Relaxed structures: Li2PbGeSe4

In Li2PbGeSe4, a fraction x of the Se atoms was replaced by S. Every composition used one cell of 8 atoms with 4 of these sites, and the atoms and the lattice relaxed.

Li2PbGeSe4 (I-42m), relaxed in LDA (VASP):
{"group": "I-42m", "cell": {"a": 6.781, "c": 7.814}, "sites": [["Ge", "2b", 0, 0, 0.5], ["Li", "4d", 0, 0.5, 0.25], ["Pb", "2a", 0, 0, 0], ["Se", "8i", 0.2029, 0.2029, 0.3291]]}

Li2PbGeSe4 (I-42m), relaxed in MS0 (VASP):
{"group": "I-42m", "cell": {"a": 6.788, "c": 8.317}, "sites": [["Ge", "2b", 0, 0, 0.5], ["Li", "4d", 0, 0.5, 0.25], ["Pb", "2a", 0, 0, 0], ["Se", "8i", 0.2018, 0.2018, 0.3385]]}

Li2PbGeSe4 (I-42m), relaxed in WC (SIESTA):
{"group": "I-42m", "cell": {"a": 6.925, "c": 7.915}, "sites": [["Ge", "2b", 0, 0, 0.5], ["Li", "4d", 0, 0.5, 0.25], ["Pb", "2a", 0, 0, 0], ["Se", "8i", 0.2018, 0.2018, 0.328]]}

Li2PbGeSe3S (Cm), relaxed in PBEsol (our DFT code):
{"group": "Cm", "cell": {"a": 7.947, "b": 9.593, "c": 6.15, "beta": 129.74}, "sites": [["Ge", "2a", 0.4969, 0, 0.9822], ["Li", "4b", 0.4884, 0.2418, 0.5044], ["Pb", "2a", 0.0214, 0, 0.0319], ["S", "2a", 0.4587, 0, 0.59], ["Se", "2a", 0.3709, 0.5, 0.3895], ["Se", "4b", 0.3376, 0.2032, 0.9988]]}

Li2PbGeSe3S (Cm), relaxed in r2SCAN (our DFT code):
{"group": "Cm", "cell": {"a": 8.236, "b": 9.616, "c": 6.286, "beta": 130.64}, "sites": [["Ge", "2a", 0.495, 0, 0.9794], ["Li", "4b", 0.4936, 0.2413, 0.5044], ["Pb", "2a", 0.0216, 0, 0.05], ["S", "2a", 0.447, 0, 0.5868], ["Se", "2a", 0.3635, 0.5, 0.3768], ["Se", "4b", 0.3429, 0.2013, 0.9991]]}

Li2PbGeSe3S (Cm), relaxed in MS0 (VASP):
{"group": "Cm", "cell": {"a": 8.354, "b": 9.534, "c": 6.325, "beta": 131.09}, "sites": [["Ge", "2a", 0.4882, 0, 0.9735], ["Li", "4b", 0.0054, 0.2634, 0.5118], ["Pb", "2a", 0.0182, 0, 0.0513], ["S", "2a", 0.4372, 0, 0.5808], ["Se", "2a", 0.3582, 0.5, 0.3669], ["Se", "4b", 0.3437, 0.2026, 0.002]]}

Li2PbGeSe2S2 (Fmm2), relaxed in PBEsol (our DFT code):
{"group": "Fmm2", "cell": {"a": 9.229, "b": 9.601, "c": 7.785}, "sites": [["Ge", "4a", 0, 0, 0.486], ["Li", "8b", 0.25, 0.25, 0.281], ["Pb", "4a", 0, 0, 0.9952], ["S", "8d", 0.1975, 0, 0.322], ["Se", "8c", 0, 0.2031, 0.6564]]}

Li2PbGeSe2S2 (Fmm2), relaxed in r2SCAN (our DFT code):
{"group": "Fmm2", "cell": {"a": 9.309, "b": 9.611, "c": 8.007}, "sites": [["Ge", "4a", 0, 0, 0.4874], ["Li", "8b", 0.25, 0.25, 0.2726], ["Pb", "4a", 0, 0, 0.9988], ["S", "8d", 0.1957, 0, 0.3293], ["Se", "8c", 0, 0.2011, 0.655]]}

Li2PbGeSe2S2 (Fmm2), relaxed in LDA (VASP):
{"group": "Fmm2", "cell": {"a": 9.132, "b": 9.534, "c": 7.685}, "sites": [["Ge", "4a", 0, 0, 0.486], ["Li", "8b", 0.25, 0.25, 0.2829], ["Pb", "4a", 0, 0, 0.9941], ["S", "8d", 0.1994, 0, 0.3199], ["Se", "8c", 0, 0.2048, 0.6572]]}

Li2PbGeSe2S2 (Fmm2), relaxed in MS0 (VASP):
{"group": "Fmm2", "cell": {"a": 9.263, "b": 9.465, "c": 8.206}, "sites": [["Ge", "4a", 0, 0, 0.4879], ["Li", "8b", 0.25, 0.25, 0.2705], ["Pb", "4a", 0, 0, 0.991], ["S", "8d", 0.1967, 0, 0.3357], ["Se", "8c", 0, 0.2028, 0.6543]]}

Li2PbGeSe2S2 (Fmm2), relaxed in WC (SIESTA):
{"group": "Fmm2", "cell": {"a": 9.22, "b": 9.771, "c": 7.78}, "sites": [["Ge", "4a", 0, 0, 0.4833], ["Li", "8b", 0.25, 0.25, 0.2933], ["Pb", "4a", 0, 0, 0.9946], ["S", "8d", 0.1988, 0, 0.315], ["Se", "8c", 0, 0.2046, 0.6527]]}

Li2PbGeSeS3 (Cm), relaxed in MS0 (VASP):
{"group": "Cm", "cell": {"a": 8.203, "b": 9.175, "c": 6.136, "beta": 130.8}, "sites": [["Ge", "2a", 0.4863, 0, 0.9802], ["Li", "4b", 0.0107, 0.2598, 0.5063], ["Pb", "2a", 0.0103, 0, 0.0389], ["S", "2a", 0.442, 0, 0.5846], ["S", "4b", 0.3415, 0.1977, 0.9979], ["Se", "2a", 0.3571, 0.5, 0.388]]}

Li2PbGeS4 (I-42m), relaxed in MS0 (VASP):
{"group": "I-42m", "cell": {"a": 6.448, "c": 7.988}, "sites": [["Ge", "2b", 0, 0, 0.5], ["Li", "4d", 0, 0.5, 0.25], ["Pb", "2a", 0, 0, 0], ["S", "8i", 0.1978, 0.1978, 0.3409]]}

Li2PbGeS4 (I-42m), relaxed in WC (SIESTA):
{"group": "I-42m", "cell": {"a": 6.566, "c": 7.669}, "sites": [["Ge", "2b", 0, 0, 0.5], ["Li", "4d", 0, 0.5, 0.25], ["Pb", "2a", 0, 0, 0], ["S", "8i", 0.1989, 0.1989, 0.3322]]}
